Relaxed structures from a DFT study of atomic P adsorbed on Rh(111)

They can include metastable forms and reference structures, such as a clean host or a free molecule. Learned potentials proposed many of the starting structures, and made any amorphous part.

A slab (PRh64), relaxed in rev-vdW-DF2 with the first 32 atoms held:
65
Lattice="10.7803 0 0 -5.3901 9.336 0 0 0 22.5" pbc="T T F"
Rh 0 1.556 6
Rh 2.695 1.556 6
Rh 5.39 1.556 6
Rh 8.085 1.556 6
Rh -1.347 3.89 6
Rh 1.347 3.89 6
Rh 4.043 3.89 6
Rh 6.738 3.89 6
Rh -2.695 6.224 6
Rh 0 6.224 6
Rh 2.695 6.224 6
Rh 5.39 6.224 6
Rh -4.043 8.558 6
Rh -1.348 8.558 6
Rh 1.348 8.558 6
Rh 4.043 8.558 6
Rh 1.347 0.778 8.2
Rh 4.043 0.778 8.2
Rh 6.738 0.778 8.2
Rh 9.433 0.778 8.2
Rh 0 3.112 8.2
Rh 2.695 3.112 8.2
Rh 5.39 3.112 8.2
Rh 8.085 3.112 8.2
Rh -1.347 5.446 8.2
Rh 1.347 5.446 8.2
Rh 4.043 5.446 8.2
Rh 6.738 5.446 8.2
Rh -2.695 7.78 8.2
Rh 0 7.78 8.2
Rh 2.695 7.78 8.2
Rh 5.39 7.78 8.2
Rh 2.69 0.001 10.364
Rh 5.383 0.004 10.366
Rh 8.08 0.008 10.364
Rh 10.776 0.004 10.369
Rh 1.34 2.338 10.364
Rh 4.04 2.338 10.364
Rh 6.743 2.342 10.374
Rh 9.42 2.342 10.367
Rh -0.014 4.675 10.367
Rh 2.69 4.67 10.369
Rh 5.395 4.675 10.369
Rh 8.079 4.671 10.364
Rh -1.352 6.993 10.374
Rh 1.338 7.003 10.364
Rh 4.042 7.002 10.364
Rh 6.734 6.994 10.369
Rh 8.078 1.533 12.532
Rh -0.003 1.551 12.536
Rh 2.688 1.56 12.528
Rh 5.376 1.555 12.534
Rh 1.35 3.895 12.536
Rh 4.027 3.89 12.534
Rh 0.016 6.241 12.532
Rh 2.685 6.228 12.529
Rh 5.353 6.246 12.529
Rh -4.051 8.572 12.534
Rh -1.353 8.571 12.534
Rh 1.342 8.561 12.527
Rh 4.035 8.565 12.529
Rh -1.285 3.854 12.608
Rh 6.666 3.861 12.611
Rh -2.706 6.301 12.611
P -2.695 4.668 14.158

A slab (PRh64), relaxed in rev-vdW-DF2 with the first 32 atoms held:
65
Lattice="10.7803 0 0 -5.3901 9.336 0 0 0 22.5" pbc="T T F"
Rh 0 1.556 6
Rh 2.695 1.556 6
Rh 5.39 1.556 6
Rh 8.085 1.556 6
Rh -1.347 3.89 6
Rh 1.347 3.89 6
Rh 4.043 3.89 6
Rh 6.738 3.89 6
Rh -2.695 6.224 6
Rh 0 6.224 6
Rh 2.695 6.224 6
Rh 5.39 6.224 6
Rh -4.043 8.558 6
Rh -1.348 8.558 6
Rh 1.348 8.558 6
Rh 4.043 8.558 6
Rh 1.347 0.778 8.2
Rh 4.043 0.778 8.2
Rh 6.738 0.778 8.2
Rh 9.433 0.778 8.2
Rh 0 3.112 8.2
Rh 2.695 3.112 8.2
Rh 5.39 3.112 8.2
Rh 8.085 3.112 8.2
Rh -1.347 5.446 8.2
Rh 1.347 5.446 8.2
Rh 4.043 5.446 8.2
Rh 6.738 5.446 8.2
Rh -2.695 7.78 8.2
Rh 0 7.78 8.2
Rh 2.695 7.78 8.2
Rh 5.39 7.78 8.2
Rh 5.39 0.007 10.352
Rh 8.08 0.005 10.368
Rh 10.768 0.007 10.351
Rh 1.345 2.332 10.367
Rh 4.035 2.332 10.368
Rh 6.734 2.337 10.367
Rh 9.426 2.336 10.368
Rh -0.011 4.675 10.366
Rh 2.688 4.673 10.362
Rh 5.388 4.676 10.367
Rh 8.079 4.666 10.352
Rh -4.04 7.011 10.38
Rh -1.361 7.01 10.378
Rh 1.336 7.008 10.367
Rh 4.044 7.006 10.367
Rh -2.701 9.33 10.38
Rh -0.006 1.558 12.527
Rh 2.686 1.597 12.539
Rh 5.381 1.556 12.526
Rh 8.077 1.561 12.533
Rh -1.359 3.898 12.529
Rh 1.338 3.893 12.527
Rh 4.039 3.892 12.528
Rh 6.733 3.899 12.526
Rh 0.025 6.209 12.538
Rh 2.688 6.231 12.527
Rh 5.35 6.211 12.538
Rh 1.336 8.564 12.529
Rh 4.037 8.562 12.527
Rh -2.697 6.198 12.625
Rh -4.084 8.582 12.629
Rh -1.326 8.573 12.624
P -2.713 7.792 14.228
